Relaxed crystal structures

LuZrNi2Sn2 (R3m), relaxed in r2SCAN:
{"group": "R3m", "cell": {"a": 4.368, "c": 21.652}, "sites": [["Lu", "3a", 0, 0, 0], ["Zr", "3a", 0, 0, 0.4972], ["Ni", "3a", 0, 0, 0.1262], ["Ni", "3a", 0, 0, 0.6194], ["Sn", "3a", 0, 0, 0.2467], ["Sn", "3a", 0, 0, 0.7502]]}

ZrTiNi2Sn2 (R3m), relaxed in r2SCAN:
{"group": "R3m", "cell": {"a": 4.25, "c": 20.862}, "sites": [["Ti", "3a", 0, 0, 0], ["Zr", "3a", 0, 0, 0.4991], ["Ni", "3a", 0, 0, 0.1222], ["Ni", "3a", 0, 0, 0.6258], ["Sn", "3a", 0, 0, 0.2526], ["Sn", "3a", 0, 0, 0.7466]]}

ZrTiPt2Si2 (Pmn21), relaxed in r2SCAN:
{"group": "Pmn2_1", "cell": {"a": 3.855, "b": 6.503, "c": 7.459}, "sites": [["Ti", "2a", 0, 0.7778, 0.68], ["Zr", "2a", 0, 0.2728, 0.8288], ["Pt", "2a", 0, 0.8972, 0.0697], ["Pt", "2a", 0, 0.3961, 0.4402], ["Si", "2a", 0, 0.5047, 0.1295], ["Si", "2a", 0, 0.0189, 0.3822]]}

ZrTi2B2C (Cmmm), relaxed in r2SCAN:
{"group": "Cmmm", "cell": {"a": 3.147, "b": 13.19, "c": 3.34}, "sites": [["Zr", "2a", 0, 0, 0], ["C", "2c", 0.5, 0, 0.5], ["Ti", "4j", 0, 0.3398, 0.5], ["B", "4i", 0, 0.2117, 0]]}

ZrTa2B2C (Cmmm), relaxed in r2SCAN:
{"group": "Cmmm", "cell": {"a": 3.227, "b": 13.41, "c": 3.324}, "sites": [["Zr", "2a", 0, 0, 0], ["C", "2c", 0.5, 0, 0.5], ["Ta", "4j", 0, 0.3428, 0.5], ["B", "4i", 0, 0.2068, 0]]}

ZrTi2BC2 (Cmcm), relaxed in r2SCAN:
{"group": "Cmcm", "cell": {"a": 3.252, "b": 26.766, "c": 3.157}, "sites": [["B", "4c", 0, 0.0183, 0.25], ["Ti", "4c", 0, 0.4552, 0.25], ["Zr", "4c", 0, 0.128, 0.25], ["C", "4c", 0, 0.3763, 0.25], ["Ti", "4c", 0, 0.2887, 0.25], ["C", "4c", 0, 0.2109, 0.25]]}
